Relaxed point defects in Zn2GeSiN4 (P21)

Each is one defect in a periodic cell, named by the atoms that it adds and removes. Nearby atoms may have rearranged, and its site needn't be the most stable one. Unless it was free, the lattice is the bulk crystal's, which may come from another functional.

Cr in place of one Zn atom (CrGe20N80Si20Zn39, charge +3, atomic moments summing to 1 μB), loosely relaxed in r2SCAN:
160
Lattice="0.0466 0 -12.6838 -5.3192 10.195 -6.3381 10.6618 5.0975 6.3343" pbc="T T T"
Ge -3.021 7.615 -16.675
Cr -4.854 10.146 -16.66
N -3.09 9.554 -16.553
N -2.263 6.981 -15.128
Ge -2.204 5.109 -15.023
Ge -2.187 10.233 -14.984
N -0.425 9.668 -14.91
N -3.22 9.664 -13.555
N 2.107 9.665 -13.567
Si 0.448 10.182 -13.452
Zn 2.23 12.739 -13.464
Si 0.458 5.072 -13.44
Zn -3.093 7.631 -13.431
Si -4.861 10.205 -13.437
N 0.358 6.818 -13.286
N 0.353 11.927 -13.301
N -0.266 9.376 -12.081
Si -0.374 2.512 -11.957
N -0.24 4.245 -12.048
N 5.155 14.523 -11.973
Zn -2.138 5.092 -11.912
Si -0.352 7.628 -11.916
Zn -2.129 10.195 -11.894
Zn 3.193 10.194 -11.925
Si 4.991 12.697 -11.908
N -2.015 7.114 -11.803
N 3.327 7.113 -11.81
N 3.329 12.241 -11.815
N 0.539 1.835 -10.511
N 0.513 7.129 -10.474
N 0.513 12.223 -10.481
N 5.846 12.24 -10.463
Ge 2.345 2.544 -10.336
Zn 0.452 5.105 -10.32
Ge -3.038 7.652 -10.336
Ge 2.303 7.656 -10.342
Zn -4.893 10.184 -10.32
Zn 0.457 10.184 -10.331
Zn 5.791 10.159 -10.326
Ge 2.294 12.748 -10.341
N 2.343 4.389 -10.235
N -2.99 9.51 -10.23
N 2.365 9.514 -10.238
N 3.057 1.874 -8.779
N -2.289 6.966 -8.789
N 3.048 6.957 -8.798
N 3.049 12.065 -8.795
Zn 4.983 2.554 -8.707
Ge -2.235 5.112 -8.687
Ge 3.112 5.101 -8.691
Zn -0.379 7.644 -8.7
Zn 4.955 7.637 -8.705
Ge -2.222 10.206 -8.694
Ge 3.108 10.2 -8.687
Zn 4.95 12.672 -8.691
N 4.963 14.835 -8.664
Zn -0.421 2.573 -8.634
N -0.438 4.573 -8.553
N 4.904 4.583 -8.562
N -0.438 9.678 -8.55
N 4.902 9.684 -8.552
N 2.089 4.576 -7.218
N 7.433 4.573 -7.221
N -3.249 9.67 -7.212
N 2.087 9.666 -7.215
N 7.438 9.679 -7.219
Zn 2.23 2.573 -7.09
Si 0.426 5.089 -7.102
Si 5.761 5.088 -7.115
Zn -3.122 7.644 -7.115
Zn 2.217 7.642 -7.11
Zn 7.546 7.655 -7.132
Si -4.891 10.21 -7.125
Si 0.426 10.186 -7.11
Si 5.769 10.18 -7.11
Zn 2.211 12.739 -7.108
N 0.34 1.74 -6.956
N 0.325 6.833 -6.951
N 5.677 6.834 -6.959
N 0.334 11.932 -6.957
N 5.682 11.937 -6.962
N 5.046 14.483 -5.782
N -0.284 4.286 -5.728
N 5.054 4.283 -5.74
N -0.301 9.389 -5.725
N 5.059 9.386 -5.735
Si -0.378 2.541 -5.567
Si 4.966 2.536 -5.583
Zn -2.164 5.094 -5.573
Zn 3.172 5.101 -5.575
Zn 8.45 5.113 -5.591
Si -0.371 7.636 -5.57
Si 4.966 7.638 -5.583
Zn -2.149 10.202 -5.611
Zn 3.18 10.199 -5.575
Si 4.963 12.733 -5.588
N 3.302 2.019 -5.468
N -2.048 7.147 -5.459
N 3.303 7.12 -5.47
N 8.639 7.114 -5.475
N 3.303 12.222 -5.475
N 0.49 2.023 -4.137
N 0.491 7.132 -4.133
N 5.83 7.132 -4.14
N 0.493 12.23 -4.136
N 5.827 12.243 -4.144
Ge 2.282 2.559 -3.997
Zn 0.437 5.095 -3.979
Zn 5.753 5.094 -3.997
Ge 2.283 7.657 -3.999
Ge 7.61 7.668 -4.011
Zn 0.449 10.198 -3.99
Zn 5.769 10.198 -3.992
Ge 2.285 12.755 -4.001
N 2.339 4.414 -3.892
N 7.683 4.412 -3.907
N 2.342 9.513 -3.895
N 7.682 9.517 -3.899
N 3.032 1.863 -2.455
N 3.033 6.966 -2.451
N 8.374 6.972 -2.466
N 3.027 12.062 -2.454
Zn 4.938 2.546 -2.367
Zn -0.411 2.553 -2.384
Ge 8.391 5.124 -2.37
Zn -0.384 7.624 -2.352
Zn 4.937 7.649 -2.359
Zn 4.93 12.727 -2.366
Ge 3.095 5.109 -2.35
Ge 3.089 10.206 -2.349
N -0.463 4.583 -2.196
N 4.886 4.583 -2.217
N 4.884 9.691 -2.212
N 4.869 14.763 -2.169
N 2.074 4.569 -0.877
N 7.425 4.574 -0.888
N 7.412 9.682 -0.877
Zn 2.212 2.562 -0.781
Si 5.746 5.088 -0.776
Zn 2.195 7.642 -0.766
Zn 7.531 7.658 -0.765
Si 5.744 10.186 -0.769
N 0.319 1.742 -0.63
N 5.661 6.836 -0.617
N 5.66 11.946 -0.604
N 5.041 4.286 0.604
N 5.03 9.388 0.605
Si 4.956 2.54 0.76
Zn 3.151 5.095 0.763
Zn 8.488 5.112 0.76
Si 4.944 7.636 0.76
N 3.285 2.011 0.871
N 8.622 7.13 0.865
N 5.81 7.14 2.202
Zn 5.761 5.101 2.348
Ge 7.601 7.661 2.338
N 7.672 4.418 2.442
N 7.662 9.524 2.447
N 8.35 6.968 3.883
Ge 8.401 5.113 3.991

Cr in place of one Zn atom (CrGe8N32Si8Zn15, charge +3, atomic moments summing to 1 μB), loosely relaxed in HSE06:
64
Lattice="-5.3192 5.0975 -6.3381 -5.3192 -5.0975 -6.3381 -5.3658 5.0975 6.3457" pbc="T T T"
Cr -10.189 -0.038 -10.326
N -7.639 1.882 -8.777
Ge -7.557 0.062 -8.619
Zn -11.139 2.591 -8.591
N -8.588 -0.509 -7.213
Si -10.225 0.029 -7.096
Zn -8.472 2.579 -7.09
N -10.359 1.751 -6.939
N -5.592 -0.846 -5.716
N -10.987 4.298 -5.721
Si -5.754 -2.577 -5.63
Zn -7.488 0.014 -5.551
N -5.507 4.355 -5.582
Zn -12.832 5.118 -5.623
Zn -7.593 5.138 -5.572
N -7.39 -3.056 -5.457
N -7.376 2.067 -5.459
Si -5.717 2.501 -5.541
Si -11.064 2.553 -5.549
N -12.737 2.072 -5.446
N -4.805 -3.327 -4.206
N -10.19 2.04 -4.133
N -4.857 2.047 -4.11
Zn -10.265 -0.002 -3.984
Zn -4.914 -0.019 -3.972
Ge -8.413 2.565 -3.991
Zn -10.259 5.12 -3.988
N -8.353 -0.661 -3.89
N -8.347 4.416 -3.898
N -13.863 4.465 -3.848
N -7.664 1.881 -2.454
N -2.325 1.876 -2.458
N -7.661 6.978 -2.475
Ge -7.609 0.03 -2.355
Zn -11.098 2.552 -2.378
N -5.716 4.696 -2.372
Ge -7.642 5.143 -2.386
Ge -2.273 0.017 -2.337
Zn -5.763 2.478 -2.348
Zn -11.078 7.65 -2.346
N -5.818 -0.504 -2.209
N -11.17 4.598 -2.205
N -8.623 -0.512 -0.879
N -3.285 -0.501 -0.87
N -8.603 4.602 -0.905
Si -10.254 0.035 -0.787
Si -4.951 -0.001 -0.762
Zn -8.48 2.572 -0.769
Zn -3.161 2.55 -0.77
Si -10.277 5.089 -0.759
Zn -8.498 7.651 -0.765
N -5.041 1.745 -0.616
N -10.37 1.755 -0.625
N -10.376 6.843 -0.581
N -5.677 4.294 0.543
Si -5.74 2.55 0.755
Zn -7.545 5.11 0.767
N -7.404 2.03 0.88
N -4.876 2.071 2.201
Ge -3.099 2.595 2.333
Ge -8.366 2.552 2.354
Ge -8.444 7.609 2.353
N -8.383 4.391 2.465
N -5.863 4.585 4.194

Cr in place of one Zn atom (CrGe8N32Si8Zn15, charge +2, atomic moments summing to 1.8 μB), relaxed in HSE06:
64
Lattice="-5.3192 5.0975 -6.3381 -5.3192 -5.0975 -6.3381 -5.3658 5.0975 6.3457" pbc="T T T"
Cr -10.212 -0.04 -10.306
N -7.638 1.875 -8.781
Zn -11.095 2.561 -8.66
Ge -7.567 0.045 -8.64
N -8.591 -0.512 -7.21
Si -10.234 0.016 -7.096
Zn -8.474 2.566 -7.095
N -10.362 1.746 -6.945
N -5.595 -0.836 -5.714
N -10.986 4.296 -5.723
Si -5.733 -2.576 -5.599
Zn -7.495 0.004 -5.556
Si -11.064 2.548 -5.561
Si -5.718 2.516 -5.561
N -5.557 4.332 -5.625
Zn -12.846 5.11 -5.597
Zn -7.552 5.118 -5.573
N -7.382 -3.062 -5.45
N -7.377 2.054 -5.457
N -12.733 2.057 -5.447
N -4.821 -3.233 -4.16
N -10.192 2.04 -4.135
N -4.854 2.067 -4.121
Zn -10.261 -0.004 -3.979
Zn -4.916 0 -3.971
Ge -8.41 2.559 -3.99
Zn -10.253 5.109 -3.984
N -8.35 -0.673 -3.885
N -8.339 4.411 -3.891
N -13.812 4.455 -3.854
N -7.663 1.87 -2.454
N -2.325 1.871 -2.459
N -7.663 6.974 -2.462
Ge -7.604 0.018 -2.35
Zn -11.095 2.544 -2.366
Ge -7.636 5.137 -2.367
Zn -11.084 7.644 -2.35
Ge -2.272 0.013 -2.341
Zn -5.763 2.506 -2.344
N -5.756 4.649 -2.317
N -5.814 -0.509 -2.206
N -11.17 4.592 -2.201
N -8.623 -0.511 -0.878
N -3.281 -0.506 -0.87
N -8.609 4.589 -0.895
Si -10.265 0.02 -0.774
Si -4.948 -0.004 -0.762
Zn -3.154 2.548 -0.764
Zn -8.486 2.558 -0.767
Si -10.279 5.085 -0.759
Zn -8.495 7.653 -0.767
N -10.376 1.747 -0.615
N -5.041 1.744 -0.611
N -10.378 6.836 -0.589
N -5.67 4.292 0.564
Si -5.744 2.545 0.763
Zn -7.545 5.106 0.773
N -7.405 2.031 0.884
N -4.873 2.059 2.201
Ge -3.093 2.58 2.342
Ge -8.433 7.629 2.35
Ge -8.389 2.552 2.355
N -8.386 4.397 2.465
N -5.857 4.585 4.18

Cr in place of one Zn atom (CrGe8N32Si8Zn15, charge +1, atomic moments summing to 2.6 μB), relaxed in HSE06:
64
Lattice="-5.3192 5.0975 -6.3381 -5.3192 -5.0975 -6.3381 -5.3658 5.0975 6.3457" pbc="T T T"
Cr -10.284 -0.11 -10.318
N -7.643 1.873 -8.786
Ge -7.584 0.033 -8.656
Zn -11.068 2.543 -8.686
N -8.594 -0.509 -7.2
Si -10.246 0.01 -7.064
Zn -8.476 2.562 -7.1
N -10.356 1.75 -6.93
N -5.595 4.303 -5.763
N -5.601 -0.83 -5.716
N -10.979 4.3 -5.721
Si -5.721 -2.578 -5.586
Zn -7.494 0.001 -5.56
Si -5.725 2.538 -5.601
Si -11.06 2.555 -5.559
Zn -12.862 5.107 -5.577
Zn -7.528 5.111 -5.59
N -7.379 -3.064 -5.454
N -7.378 2.046 -5.461
N -12.727 2.05 -5.445
N -4.844 -3.189 -4.152
N -10.181 2.058 -4.131
N -4.864 2.119 -4.134
Zn -10.245 0.007 -3.981
Zn -4.921 0.026 -3.976
Ge -8.396 2.567 -3.99
Zn -10.238 5.099 -3.976
N -8.336 -0.68 -3.883
N -13.769 4.447 -3.856
N -8.305 4.419 -3.88
N -7.658 1.867 -2.455
N -2.333 1.868 -2.461
N -7.657 6.971 -2.454
Ge -2.271 0.012 -2.356
Zn -11.101 2.547 -2.362
Zn -11.093 7.646 -2.36
Ge -7.594 0.016 -2.349
Zn -5.765 2.542 -2.322
Ge -7.61 5.13 -2.329
N -5.807 -0.505 -2.206
N -11.172 4.592 -2.199
N -5.781 4.635 -2.188
N -8.622 -0.508 -0.89
N -3.281 -0.505 -0.88
N -8.618 4.581 -0.881
Si -10.277 0.009 -0.808
Si -4.946 -0.001 -0.762
Zn -8.489 2.548 -0.763
Zn -3.153 2.552 -0.762
Si -10.284 5.079 -0.761
Zn -8.492 7.656 -0.766
N -10.38 1.744 -0.622
N -5.041 1.745 -0.599
N -10.375 6.826 -0.605
N -5.656 4.292 0.619
Si -5.743 2.545 0.781
Zn -7.542 5.098 0.782
N -7.406 2.036 0.892
N -4.863 2.045 2.208
Ge -3.082 2.571 2.347
Ge -8.427 2.543 2.354
Ge -8.425 7.659 2.35
N -8.401 4.399 2.462
N -5.849 4.597 4.12

Cr in place of one Zn atom (CrGe8N32Si8Zn15, atomic moments summing to 3.3 μB), relaxed in HSE06:
64
Lattice="-5.3192 5.0975 -6.3381 -5.3192 -5.0975 -6.3381 -5.3658 5.0975 6.3457" pbc="T T T"
Cr -10.338 -0.065 -10.307
N -7.645 1.862 -8.797
Ge -7.581 0.011 -8.684
Zn -11.072 2.545 -8.688
N -8.598 -0.51 -7.211
Si -10.255 0.001 -7.067
Zn -8.469 2.555 -7.106
N -10.348 1.746 -6.93
N -5.624 4.279 -5.804
N -5.622 -0.805 -5.73
N -10.967 4.292 -5.728
Si -5.726 -2.553 -5.576
Zn -7.505 0.005 -5.571
Si -11.059 2.549 -5.564
Si -5.721 2.543 -5.599
Zn -12.863 5.101 -5.565
Zn -7.504 5.11 -5.577
N -7.388 -3.053 -5.462
N -12.718 2.028 -5.455
N -7.379 2.041 -5.458
N -4.871 -3.062 -4.138
N -10.18 2.057 -4.131
N -4.853 2.092 -4.141
Zn -10.242 0.009 -3.977
Zn -4.915 0.016 -3.982
Ge -8.394 2.57 -3.989
Zn -10.244 5.092 -3.975
N -8.333 -0.68 -3.882
N -13.654 4.392 -3.872
N -8.319 4.42 -3.875
N -7.659 1.868 -2.453
N -2.325 1.855 -2.456
N -7.666 6.969 -2.451
Ge -2.263 0.008 -2.352
Zn -11.101 2.551 -2.354
Zn -11.1 7.643 -2.359
Ge -7.592 0.018 -2.347
Zn -5.757 2.554 -2.336
Ge -7.609 5.124 -2.321
N -5.809 -0.497 -2.202
N -11.157 4.594 -2.195
N -5.826 4.612 -2.135
N -8.62 -0.505 -0.891
N -3.28 -0.511 -0.882
N -8.628 4.58 -0.87
Si -10.282 0.001 -0.798
Si -4.941 -0.003 -0.763
Zn -8.495 2.549 -0.761
Zn -3.156 2.553 -0.77
Si -10.286 5.087 -0.763
Zn -8.494 7.657 -0.76
N -10.384 1.744 -0.609
N -5.042 1.742 -0.597
N -10.376 6.831 -0.61
N -5.643 4.288 0.637
Si -5.744 2.543 0.783
Zn -7.535 5.089 0.778
N -7.408 2.038 0.893
N -4.864 2.04 2.209
Ge -3.082 2.569 2.346
Ge -8.41 7.657 2.349
Ge -8.446 2.552 2.352
N -8.385 4.407 2.463
N -5.839 4.598 4.111

Cr in place of one Zn atom (CrGe8N32Si8Zn15, charge -1, atomic moments summing to 3.8 μB), relaxed in HSE06:
64
Lattice="-5.3192 5.0975 -6.3381 -5.3192 -5.0975 -6.3381 -5.3658 5.0975 6.3457" pbc="T T T"
Cr -10.321 0.044 -10.298
N -7.637 1.874 -8.798
Ge -7.602 0.018 -8.698
Zn -11.065 2.525 -8.699
N -8.608 -0.511 -7.218
Si -10.273 -0.015 -7.084
Zn -8.467 2.556 -7.102
N -10.353 1.736 -6.935
N -5.644 -0.794 -5.751
N -5.657 4.237 -5.827
N -10.967 4.286 -5.734
Si -5.715 -2.54 -5.571
Zn -7.517 -0.001 -5.576
Si -11.063 2.544 -5.568
Si -5.721 2.537 -5.585
Zn -12.876 5.109 -5.563
N -7.384 -3.044 -5.463
N -12.721 2.029 -5.458
N -7.386 2.025 -5.451
Zn -7.467 5.105 -5.534
N -4.841 2.026 -4.15
N -4.841 -2.924 -4.137
N -10.192 2.049 -4.132
Zn -10.239 0.005 -3.972
Zn -4.898 -0.023 -3.993
Ge -8.405 2.562 -3.992
Zn -10.264 5.089 -3.976
N -8.33 -0.688 -3.875
N -13.628 4.389 -3.886
N -8.362 4.407 -3.872
N -7.668 1.859 -2.456
N -2.326 1.866 -2.454
Zn -5.751 2.545 -2.367
Zn -11.106 2.559 -2.35
N -7.669 6.961 -2.447
Ge -7.591 0.013 -2.34
Ge -2.248 0.022 -2.339
Ge -7.596 5.106 -2.341
Zn -11.095 7.652 -2.35
N -5.809 -0.501 -2.197
N -11.17 4.602 -2.2
N -5.873 4.533 -2.086
N -8.62 -0.511 -0.886
N -3.273 -0.506 -0.875
N -8.64 4.585 -0.877
Si -10.286 -0.011 -0.768
Si -4.937 -0.007 -0.763
Zn -8.494 2.556 -0.763
Zn -3.155 2.556 -0.767
Si -10.296 5.092 -0.772
Zn -8.5 7.648 -0.759
N -10.384 1.741 -0.605
N -5.035 1.737 -0.597
N -10.381 6.829 -0.613
N -5.629 4.288 0.653
Si -5.734 2.544 0.779
Zn -7.527 5.095 0.759
N -7.397 2.046 0.888
N -4.862 2.038 2.21
Ge -8.425 2.583 2.349
Ge -3.077 2.56 2.348
Ge -8.425 7.663 2.346
N -8.34 4.433 2.464
N -5.826 4.609 4.115

Cr in place of one Zn atom (CrGe8N32Si8Zn15, charge +4), relaxed in HSE06:
64
Lattice="-5.3192 5.0975 -6.3381 -5.3192 -5.0975 -6.3381 -5.3658 5.0975 6.3457" pbc="T T T"
N -10.109 1.682 -10.558
Cr -10.171 -0.025 -10.341
N -8.567 -0.619 -10.147
N -7.634 1.882 -8.764
Ge -7.547 0.07 -8.579
Zn -11.178 2.603 -8.53
N -8.588 -0.513 -7.199
Si -10.222 0.027 -7.093
Zn -8.476 2.583 -7.08
N -10.358 1.747 -6.931
Si -5.776 -2.572 -5.676
N -5.586 -0.853 -5.718
N -10.99 4.298 -5.715
Zn -12.819 5.118 -5.662
Zn -7.629 5.144 -5.561
N -7.393 -3.058 -5.456
Zn -7.485 0.018 -5.537
N -12.737 2.077 -5.45
N -7.375 2.074 -5.453
Si -5.712 2.472 -5.531
Si -11.06 2.552 -5.54
N -5.495 4.359 -5.533
N -10.189 2.033 -4.128
N -4.852 2.007 -4.109
Zn -4.919 -0.055 -3.963
Zn -10.264 -0.002 -3.987
Ge -8.415 2.563 -3.983
Zn -10.266 5.125 -3.985
N -8.355 -0.658 -3.89
N -8.358 4.412 -3.896
N -2.321 1.874 -2.454
N -7.669 6.979 -2.477
Ge -7.613 0.031 -2.357
N -7.661 1.881 -2.449
Zn -5.757 2.462 -2.354
Zn -11.098 2.554 -2.393
N -5.691 4.696 -2.412
Ge -7.647 5.149 -2.396
Ge -2.272 0.012 -2.326
Zn -11.061 7.65 -2.34
N -5.823 -0.507 -2.201
N -11.171 4.595 -2.204
N -8.63 -0.516 -0.879
N -3.286 -0.505 -0.867
N -8.592 4.6 -0.908
Si -10.253 0.042 -0.797
Si -4.949 -0.003 -0.759
Zn -3.169 2.549 -0.774
Zn -8.475 2.578 -0.772
Si -10.266 5.085 -0.762
Zn -8.506 7.648 -0.768
N -5.038 1.743 -0.616
N -10.367 1.756 -0.637
N -10.375 6.837 -0.581
N -5.684 4.29 0.535
Si -5.732 2.548 0.754
Zn -7.542 5.108 0.758
N -7.401 2.015 0.877
N -4.877 2.074 2.203
Ge -3.101 2.6 2.333
Ge -8.447 7.553 2.346
Ge -8.308 2.561 2.362
N -8.373 4.387 2.465
N -5.866 4.577 4.202

Cr in place of one Zn atom (CrGe8N32Si8Zn15, charge -2, atomic moments summing to 3.3 μB), relaxed in HSE06:
64
Lattice="-5.3192 5.0975 -6.3381 -5.3192 -5.0975 -6.3381 -5.3658 5.0975 6.3457" pbc="T T T"
Cr -10.336 0.048 -10.294
N -7.634 1.882 -8.795
Ge -7.604 0.025 -8.696
Zn -11.062 2.525 -8.699
N -8.607 -0.51 -7.214
Si -10.271 -0.02 -7.081
Zn -8.469 2.558 -7.101
N -10.357 1.728 -6.931
N -5.635 -0.803 -5.754
N -5.65 4.231 -5.829
N -10.964 4.278 -5.735
Si -5.713 -2.547 -5.574
Zn -7.511 -0.001 -5.577
Si -11.064 2.539 -5.569
Si -5.722 2.533 -5.585
Zn -12.875 5.111 -5.563
N -7.381 -3.044 -5.467
N -12.72 2.03 -5.457
N -7.384 2.024 -5.454
Zn -7.466 5.108 -5.533
N -4.848 2.022 -4.151
N -4.839 -2.93 -4.141
N -10.195 2.045 -4.133
Zn -10.239 0.005 -3.972
Zn -4.901 -0.02 -3.992
Ge -8.404 2.567 -3.994
Zn -10.266 5.092 -3.976
N -8.331 -0.68 -3.877
N -13.641 4.399 -3.886
N -8.367 4.413 -3.874
N -7.665 1.865 -2.454
N -2.324 1.874 -2.455
Zn -5.749 2.541 -2.366
Zn -11.103 2.558 -2.351
N -7.665 6.967 -2.444
Ge -7.589 0.017 -2.338
Ge -2.25 0.028 -2.336
Ge -7.591 5.11 -2.344
Zn -11.092 7.653 -2.35
N -5.803 -0.505 -2.195
N -11.17 4.597 -2.2
N -5.868 4.527 -2.082
N -8.62 -0.512 -0.884
N -3.272 -0.506 -0.869
N -8.639 4.586 -0.88
Si -10.285 -0.016 -0.77
Si -4.935 -0.011 -0.76
Zn -8.495 2.558 -0.764
Zn -3.157 2.558 -0.768
Si -10.294 5.088 -0.774
Zn -8.503 7.649 -0.759
N -10.386 1.733 -0.604
N -5.04 1.729 -0.594
N -10.386 6.822 -0.611
N -5.629 4.281 0.652
Si -5.736 2.539 0.779
Zn -7.529 5.098 0.758
N -7.397 2.045 0.886
N -4.865 2.037 2.209
Ge -8.423 2.589 2.349
Ge -3.075 2.566 2.346
Ge -8.431 7.671 2.344
N -8.345 4.44 2.463
N -5.824 4.606 4.114
